Relaxed crystal structures

Cs2NaAsO4 (P21/m), relaxed in PBE:
{"group": "P2_1/m", "cell": {"a": 6.179, "b": 6.27, "c": 8.404, "beta": 92.59}, "sites": [["Cs", "2e", 0.1577, 0.25, 0.1846], ["Cs", "2e", 0.7041, 0.25, 0.4899], ["Na", "2e", 0.637, 0.25, 0.9757], ["As", "2e", 0.2107, 0.25, 0.7603], ["O", "2e", 0.2068, 0.25, 0.5558], ["O", "2e", 0.9493, 0.25, 0.8244], ["O", "4f", 0.3481, 0.0293, 0.8348]]}

CsNaTiO3 (Cmcm), relaxed in PBE:
{"group": "Cmcm", "cell": {"a": 6.064, "b": 11.496, "c": 5.659}, "sites": [["Cs", "4c", 0, 0.734, 0.25], ["Na", "4c", 0, 0.4285, 0.25], ["Ti", "4c", 0, 0.0484, 0.25], ["O", "4c", 0, 0.2018, 0.25], ["O", "8e", 0.2105, 0, 0]]}

CsNa2BO3 (Pmmn), relaxed in PBE:
{"group": "Pmmn", "origin": 1, "cell": {"a": 7.266, "b": 5.679, "c": 7.14}, "sites": [["Cs", "2b", 0, 0.5, 0.5087], ["Na", "4c", 0.25, 0.25, 0], ["B", "2a", 0, 0, 0.168], ["O", "2a", 0, 0, 0.9668], ["O", "4f", 0.1706, 0, 0.2547]]}

Na3AlAs2 (Ibam), no spin, relaxed in PBE:
{"group": "Ibam", "cell": {"a": 6.993, "b": 13.685, "c": 6.23}, "sites": [["Na", "8j", 0.3148, 0.3102, 0], ["Na", "4b", 0.5, 0, 0.25], ["Al", "4a", 0, 0, 0.25], ["As", "8j", 0.2015, 0.1034, 0]]}

Cs3Na2SiAs3 (C2/m), relaxed in PBE:
{"group": "C2/m", "cell": {"a": 7.084, "b": 20.673, "c": 8.236, "beta": 91.44}, "sites": [["Cs", "4i", 0.2541, 0, 0.3607], ["Cs", "8j", 0.7459, 0.164, 0.3376], ["Na", "4g", 0, 0.2556, 0], ["Na", "4g", 0, 0.4221, 0], ["Si", "4g", 0, 0.0851, 0], ["As", "4i", 0.8211, 0, 0.1469], ["As", "8j", 0.209, 0.1521, 0.1691]]}

Na5SiAs3 (C2/m), no spin, relaxed in PBE:
{"group": "C2/m", "cell": {"a": 6.847, "b": 19.357, "c": 6.918, "beta": 91.37}, "sites": [["Na", "4i", 0.2155, 0, 0.3702], ["Na", "8j", 0.795, 0.1617, 0.3622], ["Na", "4g", 0, 0.2589, 0], ["Na", "4g", 0, 0.4216, 0], ["Si", "4g", 0, 0.0848, 0], ["As", "4i", 0.8171, 0, 0.1872], ["As", "8j", 0.2093, 0.1517, 0.2136]]}

Cs2NaScAs2 (Ibam), relaxed in PBE:
{"group": "Ibam", "cell": {"a": 7.106, "b": 16.688, "c": 6.958}, "sites": [["Cs", "8j", 0.2182, 0.322, 0], ["Na", "4b", 0.5, 0, 0.25], ["Sc", "4a", 0, 0, 0.25], ["As", "8j", 0.2088, 0.0861, 0]]}

CsNaO (P4/nmm), relaxed in PBE:
{"group": "P4/nmm", "origin": 1, "cell": {"a": 3.952, "c": 9.396}, "sites": [["Na", "2a", 0, 0, 0], ["O", "2c", 0, 0.5, 0.1429], ["Cs", "2c", 0, 0.5, 0.7103]]}

Cs3Na2TiAs3 (C2/m), relaxed in PBE:
{"group": "C2/m", "cell": {"a": 7.055, "b": 20.744, "c": 8.372, "beta": 90.78}, "sites": [["Cs", "4i", 0.2603, 0, 0.3693], ["Cs", "8j", 0.7382, 0.1687, 0.3448], ["Na", "4g", 0, 0.2547, 0], ["Na", "4g", 0, 0.4215, 0], ["Ti", "4g", 0, 0.0841, 0], ["As", "4i", 0.8121, 0, 0.1574], ["As", "8j", 0.2114, 0.153, 0.1735]]}

Cs3Na2ZrAs3 (C2/m), relaxed in PBE:
{"group": "C2/m", "cell": {"a": 7.146, "b": 21.154, "c": 8.406, "beta": 90.71}, "sites": [["Cs", "4i", 0.2622, 0, 0.3708], ["Cs", "8j", 0.7375, 0.1704, 0.3493], ["Na", "4g", 0, 0.2547, 0], ["Na", "4g", 0, 0.4201, 0], ["Zr", "4g", 0, 0.0858, 0], ["As", "4i", 0.8021, 0, 0.1648], ["As", "8j", 0.2195, 0.1561, 0.1812]]}
